Relaxed structures from a DFT study of interstitial Ru in Si (Fd-3m)

They can include metastable forms and reference structures, such as a clean host or a free molecule. Learned potentials proposed many of the starting structures, and made any amorphous part.

A periodic cell (RuSi256, net moment 2 μB), relaxed in DD-r2SCAN (8.5% exact exchange):
257
Lattice="-10.8755 10.8755 10.8755 10.8755 -10.8755 10.8755 10.8755 10.8755 -10.8755" pbc="T T T"
Si 9.515 9.516 -9.516
Si 10.874 8.156 -8.156
Si 8.155 10.876 -8.157
Si 9.515 6.797 -6.796
Si 6.796 9.516 -6.797
Si 5.436 5.438 -5.437
Si 10.876 5.437 -5.438
Si 16.311 5.436 -5.438
Si 8.155 8.157 -5.437
Si 5.435 10.875 -5.437
Si 8.151 13.591 -5.437
Si 4.077 4.078 -4.078
Si 9.515 4.079 -4.079
Si 6.795 6.798 -4.077
Si 12.236 6.797 -4.08
Si 4.077 9.516 -4.077
Si 9.515 9.517 -4.078
Si 6.794 12.233 -4.077
Si 4.077 14.954 -4.078
Si 10.871 2.722 -2.715
Si 16.309 2.73 -2.708
Si 2.718 5.439 -2.718
Si 8.156 5.438 -2.72
Si 13.594 5.437 -2.72
Si 5.436 8.158 -2.716
Si 10.878 8.157 -2.722
Si 2.718 10.875 -2.716
Si 8.154 10.875 -2.718
Si 5.436 13.593 -2.718
Si 4.077 1.36 -1.359
Si 9.515 1.358 -1.359
Si 1.36 4.078 -1.359
Si 6.798 4.072 -1.365
Si 12.235 4.079 -1.359
Si 4.076 6.8 -1.356
Si 9.521 6.795 -1.365
Si 1.36 9.515 -1.356
Si 6.794 9.518 -1.356
Si 4.078 12.233 -1.356
Si 9.515 12.234 -1.359
Si 6.794 14.954 -1.359
Si 0.003 0 0.004
Si 5.436 0.001 0.001
Si 10.876 -0.001 0
Si 16.311 -0.001 -0.001
Si 2.718 2.72 0.002
Si 8.156 2.717 0
Si 13.594 2.718 0
Si 5.434 5.427 -0.01
Si 10.876 5.438 0
Si 2.715 8.154 0.01
Si 8.166 8.16 -0.01
Si 5.439 10.879 0.01
Si 10.874 10.875 0.002
Si 2.72 13.605 -0.01
Si -0.002 16.316 0
Si 5.436 16.313 0.002
Si 6.827 6.766 1.329
Si 1.327 12.266 1.329
Si 4.077 -1.359 1.36
Si 9.515 -1.359 1.36
Si 14.953 -1.359 1.359
Si 1.36 1.36 1.362
Si 6.795 1.361 1.361
Si 12.236 1.357 1.359
Si 17.67 1.359 1.359
Si -1.361 4.078 1.362
Si 4.076 4.081 1.362
Si 9.521 4.072 1.358
Si 14.952 4.078 1.36
Si 1.354 6.793 1.356
Si 12.233 6.798 1.361
Si -1.358 9.515 1.362
Si 4.077 9.516 1.357
Si 9.512 9.518 1.362
Si 6.8 12.24 1.355
Si 4.078 14.952 1.362
Si 1.359 17.672 1.361
Si 5.435 -2.719 2.72
Si 10.874 -2.719 2.719
Si 16.311 -2.718 2.719
Si 2.719 0 2.72
Si 8.155 0.001 2.72
Si 13.594 -0.001 2.719
Si 0 2.72 2.72
Si 5.436 2.721 2.72
Si 10.878 2.715 2.72
Si 16.312 2.719 2.719
Si -2.719 5.439 2.72
Si 2.715 5.447 2.717
Si 8.166 5.427 2.722
Si 13.593 5.438 2.72
Si 5.485 8.109 2.671
Si 0.008 8.154 2.717
Si 10.872 8.158 2.72
Si -2.718 10.875 2.72
Si 2.669 10.924 2.671
Si 8.146 10.879 2.717
Si -0.012 13.605 2.722
Si 5.439 13.585 2.717
Si 2.718 16.312 2.72
Si 4.077 -4.079 4.079
Si 9.515 -4.078 4.079
Si 14.953 -4.078 4.079
Si 1.358 -1.359 4.079
Si 6.796 -1.359 4.079
Si 12.234 -1.359 4.079
Si -1.361 1.36 4.079
Si 4.077 1.36 4.079
Si 9.515 1.36 4.079
Si 14.953 1.36 4.079
Si -4.08 4.078 4.079
Si 1.36 4.081 4.078
Si 6.794 4.081 4.08
Si 12.234 4.078 4.079
Si -1.358 6.8 4.077
Si 4.077 6.794 4.079
Si 9.512 6.8 4.08
Si -4.079 9.516 4.079
Si 1.355 9.516 4.079
Ru 4.077 9.516 4.079
Si 6.799 9.516 4.079
Si -1.358 12.233 4.08
Si 4.077 12.239 4.079
Si 9.512 12.233 4.077
Si -4.08 14.954 4.079
Si 1.36 14.952 4.08
Si 6.794 14.952 4.078
Si 10.878 -5.434 5.438
Si 2.719 -2.719 5.437
Si 8.155 -2.719 5.438
Si 13.594 -2.718 5.439
Si -0.001 0.001 5.438
Si 5.435 0 5.437
Si 10.874 0 5.439
Si 2.718 2.721 5.438
Si 8.154 2.72 5.438
Si 13.593 2.719 5.439
Si -5.439 5.438 5.438
Si -0.012 5.427 5.436
Si 5.439 5.447 5.441
Si 10.874 5.439 5.438
Si -2.718 8.158 5.438
Si 8.146 8.154 5.441
Si -5.439 10.875 5.437
Si 0.008 10.879 5.441
Si 10.872 10.875 5.438
Si -2.719 13.593 5.438
Si 2.715 13.585 5.441
Si 2.67 8.109 5.486
Si 5.485 10.924 5.486
Si 9.521 -6.79 6.8
Si 6.795 -4.079 6.797
Si 12.236 -4.076 6.798
Si 4.077 -1.359 6.798
Si 9.515 -1.36 6.798
Si 1.359 1.361 6.797
Si 6.794 1.36 6.796
Si 12.235 1.359 6.799
Si -1.367 4.072 6.8
Si 4.078 4.081 6.796
Si 9.515 4.078 6.796
Si -4.079 6.798 6.797
Si 1.327 6.766 6.829
Si 6.8 6.793 6.802
Si 12.233 6.799 6.796
Si -6.799 9.516 6.798
Si -1.358 9.518 6.796
Si 4.077 9.516 6.801
Si 9.512 9.515 6.796
Si -4.079 12.233 6.796
Si 1.354 12.24 6.802
Si 6.827 12.266 6.829
Si 4.076 14.952 6.796
Si 5.439 8.154 8.148
Si 2.715 10.879 8.148
Si 10.876 -8.156 8.157
Si 8.156 -5.436 8.157
Si 5.436 -2.719 8.157
Si 10.876 -2.718 8.158
Si 2.718 0.001 8.157
Si 8.151 0 8.153
Si -0.002 2.717 8.157
Si 5.436 2.72 8.156
Si 10.874 2.719 8.155
Si -2.722 5.438 8.157
Si 2.72 5.427 8.168
Si 8.158 5.435 8.16
Si 13.593 5.442 8.153
Si -5.439 8.157 8.157
Si -0.012 8.16 8.168
Si 10.874 8.158 8.156
Si -8.158 10.876 8.157
Si -2.719 10.875 8.156
Si 8.166 10.873 8.168
Si -5.439 13.591 8.153
Si 9.521 -9.514 9.523
Si 6.798 -6.79 9.523
Si 4.077 -4.078 9.517
Si 9.515 -4.077 9.516
Si 1.358 -1.359 9.517
Si 6.796 -1.36 9.517
Si 4.077 1.36 9.517
Si 9.508 1.362 9.51
Si 1.356 4.072 9.523
Si 6.794 4.078 9.517
Si 12.232 4.085 9.51
Si -6.798 6.797 9.517
Si -1.367 6.795 9.523
Si 4.078 6.8 9.514
Si 9.515 6.799 9.517
Si -9.517 9.516 9.517
Si -4.08 9.517 9.517
Si 1.36 9.518 9.514
Si 6.794 9.515 9.514
Si 4.076 12.233 9.514
Si 8.156 -8.156 10.878
Si 5.436 -5.434 10.88
Si 10.871 -5.441 10.873
Si 2.717 -2.719 10.876
Si 8.156 -2.718 10.877
Si 5.437 0 10.876
Si 10.863 -0.003 10.865
Si -2.717 2.722 10.873
Si 2.718 2.715 10.88
Si 8.153 2.719 10.876
Si -0.002 5.438 10.878
Si 5.436 5.439 10.875
Si -8.158 8.156 10.876
Si -2.724 8.157 10.88
Si 2.718 8.158 10.874
Si 8.154 8.158 10.875
Si 6.796 -4.076 12.238
Si 4.077 -1.359 12.236
Si 1.358 1.357 12.238
Si 6.797 1.359 12.237
Si -1.36 4.079 12.237
Si 4.077 4.078 12.235
Si 9.508 4.085 12.234
Si -4.082 6.797 12.238
Si 1.359 6.798 12.235
Si 6.794 6.8 12.235
Si 5.437 -2.718 13.596
Si 2.717 -0.001 13.596
Si -0.002 2.718 13.596
Si 5.437 2.719 13.595
Si -2.721 5.437 13.596
Si 2.718 5.438 13.595
Si 8.151 5.442 13.595
Si 4.077 -4.078 14.954
Si 1.357 -1.359 14.954
Si 4.077 1.36 14.954
Si 1.358 4.078 14.954
Si 2.717 -2.718 16.313
Si -2.709 2.73 16.311
Si 2.717 2.719 16.314
Si 1.357 1.359 17.672

A periodic cell (RuSi256, charge -1, net moment 1 μB), relaxed in DD-r2SCAN (8.5% exact exchange):
257
Lattice="-10.8755 10.8755 10.8755 10.8755 -10.8755 10.8755 10.8755 10.8755 -10.8755" pbc="T T T"
Si 9.516 9.516 -9.515
Si 10.878 8.158 -8.155
Si 8.156 10.875 -8.156
Si 9.516 6.798 -6.797
Si 6.795 9.517 -6.796
Si 5.437 5.438 -5.438
Si 10.875 5.438 -5.437
Si 8.156 8.157 -5.437
Si 9.515 4.078 -4.077
Si 14.959 4.083 -4.082
Si 6.796 6.798 -4.078
Si 12.238 6.8 -4.081
Si 9.517 9.517 -4.079
Si 6.795 12.234 -4.079
Si 5.441 2.716 -2.716
Si 10.874 2.718 -2.716
Si 16.316 2.721 -2.722
Si 2.727 5.431 -2.718
Si 8.155 5.438 -2.718
Si 13.597 5.439 -2.72
Si 5.434 8.158 -2.72
Si 10.877 8.159 -2.721
Si 8.156 10.875 -2.719
Si 5.434 13.592 -2.721
Si 4.083 1.356 -1.354
Si 9.516 1.359 -1.354
Si 1.362 4.076 -1.358
Si 6.8 4.076 -1.356
Si 12.238 4.08 -1.362
Si 4.082 6.795 -1.357
Si 9.517 6.801 -1.363
Si 6.796 9.516 -1.36
Si 4.074 12.232 -1.361
Si 6.795 14.95 -1.363
Si 4.074 17.671 -1.362
Si 1.368 9.514 -1.349
Si 0 0.001 0
Si 5.444 0.002 0.012
Si 10.868 -0.002 0.012
Si 16.312 -0.001 0
Si 2.721 2.717 0.002
Si 8.156 2.716 0.007
Si 13.603 2.72 -0.006
Si 0.003 5.432 0.006
Si 5.44 5.437 0.001
Si 10.878 5.443 -0.005
Si 2.727 8.156 0.007
Si 8.155 8.156 0
Si 5.437 10.876 0.001
Si 2.715 13.593 -0.001
Si 5.434 16.308 -0.005
Si 2.709 19.031 -0.006
Si 12.243 1.362 1.35
Si 9.502 -1.352 1.38
Si 14.95 -1.357 1.362
Si 1.362 1.357 1.362
Si 6.81 1.352 1.38
Si 17.671 1.359 1.36
Si -1.358 4.075 1.363
Si 4.081 4.077 1.361
Si 9.517 4.087 1.351
Si 14.957 4.08 1.358
Si 1.362 6.796 1.362
Si 6.8 6.794 1.362
Si 12.238 6.8 1.359
Si 4.083 9.515 1.365
Si 9.515 9.515 1.36
Si 1.353 12.231 1.355
Si 6.797 12.236 1.36
Si 4.074 14.951 1.359
Si 1.355 17.671 1.358
Si 16.31 -2.717 2.721
Si 2.726 0.002 2.722
Si 13.586 -0.002 2.722
Si 0.002 2.717 2.721
Si 5.444 2.721 2.717
Si 10.902 2.744 2.694
Si 16.31 2.717 2.721
Si -2.72 5.438 2.719
Si 2.721 5.436 2.721
Si 8.156 5.432 2.722
Si 13.603 5.444 2.718
Si -0.001 8.158 2.717
Si 5.441 8.154 2.723
Si 10.874 8.154 2.72
Si 2.717 10.876 2.717
Si 8.156 10.875 2.72
Si -0.004 13.591 2.717
Si 5.437 13.597 2.72
Si -2.719 16.313 2.719
Si 2.709 16.307 2.718
Si 8.156 0 2.75
Si 6.738 -1.407 4.031
Si 9.574 1.407 4.031
Si 9.502 -4.058 4.086
Si 14.95 -4.076 4.081
Si 1.365 -1.359 4.079
Si 12.215 -1.36 4.078
Si -1.359 1.358 4.08
Si 4.097 1.36 4.078
Si 14.947 1.359 4.079
Si -4.08 4.078 4.079
Si 1.362 4.076 4.081
Si 6.81 4.058 4.086
Si 12.243 4.088 4.077
Si -1.36 6.798 4.078
Si 4.083 6.792 4.082
Si 9.516 6.792 4.079
Si -4.078 9.518 4.077
Si 1.36 9.515 4.078
Si 6.798 9.515 4.081
Si -1.362 12.233 4.077
Si 4.077 12.235 4.077
Si 1.353 14.948 4.077
Si -4.079 14.953 4.078
Si 4.068 17.663 4.077
Si 5.444 -5.427 5.44
Si 10.868 -5.427 5.436
Si 2.726 -2.716 5.44
Si 8.156 -2.688 5.438
Si 13.586 -2.716 5.436
Si 0.003 0 5.438
Si 5.443 0 5.438
Ru 8.156 0 5.438
Si 10.869 0 5.438
Si 16.309 0 5.438
Si -2.72 2.718 5.438
Si 2.726 2.716 5.436
Si 8.156 2.688 5.438
Si 13.586 2.716 5.44
Si -5.439 5.438 5.439
Si 0 5.438 5.437
Si 5.444 5.427 5.436
Si 10.868 5.427 5.44
Si -2.72 8.158 5.438
Si 2.72 8.154 5.438
Si 8.156 8.153 5.438
Si 13.592 8.154 5.439
Si -5.439 10.875 5.438
Si 0 10.875 5.438
Si 5.436 10.876 5.438
Si -2.72 13.593 5.438
Si 2.72 13.597 5.439
Si 9.516 -6.792 6.798
Si 6.81 -4.058 6.791
Si 12.243 -4.089 6.8
Si 4.097 -1.36 6.798
Si 9.574 -1.407 6.845
Si 14.947 -1.359 6.797
Si 1.365 1.359 6.797
Si 6.738 1.407 6.845
Si 12.215 1.36 6.798
Si -1.359 4.078 6.798
Si 4.068 4.088 6.8
Si 9.502 4.058 6.791
Si 14.95 4.076 6.795
Si -4.079 6.798 6.799
Si 1.353 6.803 6.799
Si 6.796 6.792 6.798
Si 12.229 6.792 6.794
Si -6.799 9.515 6.798
Si -1.362 9.518 6.799
Si 4.077 9.516 6.799
Si 9.514 9.515 6.795
Si -4.078 12.233 6.799
Si 1.36 12.236 6.798
Si 6.798 12.236 6.795
Si -6.792 14.948 6.799
Si 8.156 0 8.126
Si 10.874 -8.154 8.156
Si 8.156 -5.432 8.154
Si 5.444 -2.721 8.159
Si 10.902 -2.744 8.182
Si 2.726 -0.002 8.154
Si 13.586 0.002 8.154
Si 0.002 2.717 8.155
Si 5.41 2.744 8.182
Si 10.868 2.721 8.159
Si -2.719 5.438 8.158
Si 2.709 5.444 8.158
Si 8.156 5.432 8.154
Si 13.591 5.436 8.155
Si -5.438 8.158 8.159
Si -0.004 8.16 8.159
Si 5.437 8.154 8.156
Si 10.871 8.154 8.154
Si -8.156 10.876 8.159
Si -2.72 10.875 8.161
Si 2.717 10.875 8.159
Si 8.156 10.875 8.156
Si 9.515 -9.515 9.516
Si 6.8 -6.794 9.514
Si 4.081 -4.077 9.515
Si 9.517 -4.088 9.526
Si 1.362 -1.357 9.514
Si 6.81 -1.352 9.496
Si -1.359 1.359 9.516
Si 4.069 1.362 9.527
Si 9.502 1.352 9.496
Si 1.355 4.08 9.518
Si 6.795 4.087 9.526
Si 12.231 4.077 9.515
Si -1.364 6.8 9.519
Si 4.074 6.8 9.518
Si 9.512 6.794 9.514
Si -4.079 9.516 9.521
Si 1.353 9.52 9.522
Si 6.797 9.515 9.516
Si 12.229 9.515 9.511
Si 4.083 12.236 9.511
Si 8.155 -8.156 10.876
Si 5.44 -5.437 10.875
Si 2.721 -2.717 10.875
Si 8.156 -2.716 10.87
Si 0 -0.001 10.876
Si 5.444 -0.002 10.865
Si 10.868 0.002 10.865
Si -2.719 2.719 10.876
Si 2.709 2.72 10.883
Si 8.156 2.716 10.87
Si -0.003 5.439 10.877
Si 5.434 5.443 10.881
Si 10.872 5.437 10.875
Si -2.719 8.16 10.882
Si 2.715 8.158 10.877
Si 8.157 8.156 10.876
Si 6.8 -4.076 12.233
Si 4.083 -1.356 12.23
Si 9.516 -1.359 12.23
Si 1.353 1.361 12.241
Si 6.796 1.359 12.23
Si -1.364 4.081 12.238
Si 4.074 4.08 12.238
Si 9.512 4.076 12.233
Si -4.08 6.788 12.226
Si 1.355 6.799 12.237
Si 6.795 6.801 12.239
Si -6.807 9.514 12.225
Si 5.441 -2.716 13.593
Si 2.72 -0.001 13.593
Si 8.156 0 13.591
Si -0.004 2.721 13.598
Si 5.437 2.718 13.592
Si -2.719 5.444 13.598
Si 2.715 5.439 13.597
Si -5.465 8.131 13.57
Si -0.008 8.154 13.592
Si 4.083 -4.073 14.953
Si 1.36 -1.36 14.953
Si -1.362 1.361 14.957
Si 4.077 1.361 14.954
Si -4.079 4.083 14.954
Si 1.353 4.083 14.958
Si 0 0 16.314
Si -2.72 2.723 16.314
Si 2.717 2.721 16.313
Si 1.36 1.36 17.674

A periodic cell (RuSi256, charge +1, net moment 1 μB), relaxed in r2SCAN:
257
Lattice="-10.8885 10.8885 10.8885 10.8885 -10.8885 10.8885 10.8885 10.8885 -10.8885" pbc="T T T"
Si 9.529 9.528 -9.524
Si 10.891 8.165 -8.164
Si 8.169 10.89 -8.165
Si 6.807 9.527 -6.805
Si 8.169 8.165 -5.445
Si 8.163 13.608 -5.445
Si 9.527 4.083 -4.083
Si 6.805 6.805 -4.086
Si 12.252 6.804 -4.085
Si 9.529 9.527 -4.086
Si 6.803 12.248 -4.086
Si 10.881 2.729 -2.71
Si 16.326 2.734 -2.705
Si 8.165 5.445 -2.725
Si 13.61 5.441 -2.724
Si 5.443 8.166 -2.728
Si 10.892 8.167 -2.726
Si 8.167 10.889 -2.727
Si 5.444 13.612 -2.727
Si 4.083 1.363 -1.36
Si 9.526 1.358 -1.357
Si 14.972 1.361 -1.353
Si 1.363 4.082 -1.364
Si 6.809 4.075 -1.368
Si 12.252 4.085 -1.357
Si 4.083 6.805 -1.368
Si 9.534 6.801 -1.368
Si 6.804 9.527 -1.368
Si 12.247 9.527 -1.359
Si 4.082 12.249 -1.368
Si 9.528 12.247 -1.364
Si 6.801 14.973 -1.364
Si 4.082 17.692 -1.36
Si 0.003 -0.001 0.005
Si 5.444 0.001 0
Si 10.887 0 0.005
Si 16.332 0 0.006
Si 2.721 2.726 0.003
Si 8.164 2.72 0.002
Si 13.61 2.723 0.006
Si 5.437 5.433 -0.016
Si 10.89 5.446 0.002
Si 2.715 8.159 -0.008
Si 8.177 8.172 -0.016
Si 13.608 8.166 0
Si 5.45 10.896 -0.008
Si 10.884 10.889 0.003
Si 2.728 13.622 -0.016
Si 0.001 16.335 0.002
Si 5.444 16.329 0.003
Si 2.721 19.054 0
Si 1.355 6.799 1.34
Si 6.84 6.769 1.325
Si 4.083 9.527 1.335
Si 1.325 12.285 1.325
Si 6.81 12.256 1.34
Si 4.082 -1.361 1.359
Si 9.524 -1.361 1.365
Si 14.971 -1.361 1.366
Si 1.364 1.363 1.364
Si 6.802 1.363 1.363
Si 12.251 1.359 1.364
Si 17.694 1.362 1.364
Si -1.361 4.083 1.361
Si 4.084 4.089 1.366
Si 9.535 4.075 1.357
Si 14.971 4.086 1.365
Si 12.247 6.808 1.363
Si -1.355 9.529 1.366
Si 9.52 9.525 1.366
Si 4.08 14.966 1.366
Si 1.363 17.692 1.363
Si 5.441 -2.722 2.722
Si 10.885 -2.724 2.724
Si 16.331 -2.722 2.724
Si 2.724 0 2.722
Si 8.163 0.001 2.724
Si 13.61 0 2.725
Si 0.004 2.727 2.721
Si 5.441 2.725 2.726
Si 10.89 2.72 2.724
Si 16.334 2.725 2.724
Si -2.718 5.449 2.721
Si 8.178 5.431 2.725
Si 13.608 5.448 2.724
Si 2.714 5.463 2.711
Si 5.486 8.123 2.652
Si 0.019 8.159 2.711
Si 10.884 8.169 2.726
Si -2.719 10.886 2.726
Si 2.679 10.932 2.652
Si 8.146 10.896 2.711
Si -0.013 13.623 2.725
Si 5.451 13.592 2.711
Si -2.725 16.335 2.724
Si 2.723 16.33 2.726
Si 4.082 -4.083 4.084
Si 14.971 -4.086 4.084
Si 1.363 -1.361 4.084
Si 6.802 -1.361 4.084
Si 12.247 -1.361 4.084
Si -1.358 1.364 4.084
Si 4.082 1.361 4.084
Si 9.523 1.364 4.083
Si 14.971 1.364 4.084
Si -4.08 4.087 4.084
Si 1.366 4.091 4.083
Si 6.799 4.091 4.084
Si 12.245 4.087 4.083
Si -1.354 6.811 4.083
Si 4.083 6.817 4.084
Si 9.519 6.811 4.084
Si -4.083 9.527 4.084
Si 1.374 9.527 4.084
Ru 4.083 9.527 4.084
Si 6.791 9.527 4.084
Si -1.354 12.244 4.084
Si 4.083 12.238 4.084
Si 9.519 12.244 4.083
Si -4.08 14.967 4.083
Si 1.366 14.964 4.084
Si 6.799 14.964 4.083
Si -1.358 17.691 4.083
Si 10.89 -5.442 5.443
Si 2.724 -2.722 5.445
Si 8.163 -2.723 5.443
Si 13.61 -2.722 5.443
Si 0.002 0.001 5.443
Si 5.441 0 5.445
Si 10.885 0.002 5.443
Si 16.331 0 5.443
Si 2.723 2.725 5.442
Si 8.161 2.727 5.447
Si 13.608 2.725 5.443
Si -5.443 5.447 5.443
Si -0.013 5.431 5.443
Si 10.883 5.449 5.447
Si -2.719 8.169 5.442
Si -5.445 10.886 5.445
Si 10.884 10.886 5.442
Si -2.718 13.606 5.447
Si -5.443 16.329 5.443
Si 0.004 16.328 5.447
Si 5.442 16.33 5.442
Si 5.451 5.463 5.456
Si 2.679 8.123 5.515
Si 8.146 8.159 5.456
Si 0.019 10.896 5.456
Si 5.486 10.932 5.515
Si 2.714 13.592 5.456
Si 9.535 -6.797 6.81
Si 6.802 -4.085 6.804
Si 12.251 -4.081 6.803
Si 4.082 -1.361 6.808
Si 9.524 -1.361 6.803
Si 14.971 -1.361 6.802
Si 1.363 1.363 6.804
Si 6.801 1.363 6.804
Si 12.248 1.362 6.803
Si -1.37 4.075 6.81
Si 4.08 4.089 6.802
Si 9.526 4.083 6.806
Si 14.971 4.086 6.803
Si -4.082 6.808 6.804
Si 1.325 6.769 6.842
Si 6.81 6.799 6.828
Si 12.247 6.809 6.804
Si -6.806 9.527 6.808
Si -1.355 9.525 6.801
Si 4.083 9.527 6.833
Si 9.52 9.529 6.801
Si -4.082 12.246 6.804
Si 1.355 12.256 6.828
Si 6.84 12.286 6.842
Si 4.084 14.966 6.802
Si 10.89 -8.168 8.166
Si 8.164 -5.442 8.166
Si 13.61 -5.445 8.162
Si 5.444 -2.723 8.168
Si 10.887 -2.722 8.162
Si 2.721 0.001 8.168
Si 8.162 -0.001 8.163
Si 13.61 0 8.161
Si 0.001 2.72 8.166
Si 5.444 2.726 8.165
Si 10.888 2.722 8.164
Si -2.725 5.446 8.166
Si 2.728 5.433 8.183
Si 8.173 5.437 8.178
Si 13.61 5.448 8.162
Si -5.444 8.166 8.167
Si -0.012 8.172 8.183
Si 5.45 8.159 8.176
Si 10.884 8.166 8.164
Si -8.168 10.889 8.167
Si -2.719 10.889 8.164
Si 2.715 10.896 8.176
Si 8.177 10.883 8.183
Si -5.445 13.606 8.162
Si 9.534 -9.523 9.536
Si 6.809 -6.798 9.536
Si 4.083 -4.085 9.527
Si 9.526 -4.08 9.524
Si 6.807 -1.361 9.529
Si 12.249 -1.36 9.52
Si 4.082 1.363 9.527
Si 9.519 1.365 9.52
Si 1.356 4.075 9.536
Si 6.802 4.082 9.532
Si 12.245 4.091 9.52
Si -1.369 6.801 9.536
Si 4.082 6.805 9.536
Si 9.528 6.808 9.532
Si -4.082 9.527 9.527
Si 1.361 9.527 9.536
Si 6.804 9.528 9.536
Si 12.247 9.528 9.527
Si 8.165 -8.167 10.892
Si 10.881 -5.452 10.877
Si 5.443 -5.44 10.893
Si 8.17 -2.722 10.891
Si 5.445 0 10.888
Si 10.876 -0.006 10.873
Si -2.716 2.729 10.877
Si 2.722 2.718 10.893
Si 8.163 2.721 10.89
Si 0 5.445 10.892
Si 5.444 5.443 10.894
Si -2.727 8.167 10.893
Si 2.722 8.166 10.895
Si 8.167 8.166 10.894
Si 4.082 -1.361 12.248
Si -1.362 4.083 12.25
Si 9.519 4.091 12.246
Si 6.806 -4.08 12.252
Si 1.359 1.357 12.252
Si 6.807 1.359 12.252
Si 4.082 4.08 12.253
Si -4.087 6.804 12.252
Si 1.36 6.805 12.253
Si 6.803 6.807 12.253
Si 5.444 -2.72 13.611
Si 2.721 -0.002 13.611
Si -0.006 2.718 13.609
Si 5.445 2.719 13.613
Si -2.727 5.44 13.609
Si 2.72 5.441 13.612
Si 4.082 -4.08 14.972
Si 1.36 -1.361 14.972
Si 4.082 1.358 14.972
Si 1.357 4.079 14.972
Si -1.366 6.802 14.972
Si 2.721 -2.72 16.333
Si -2.71 2.735 16.331
Si 2.72 2.719 16.331
Si 1.358 1.359 17.692
Si 4.083 4.08 17.691
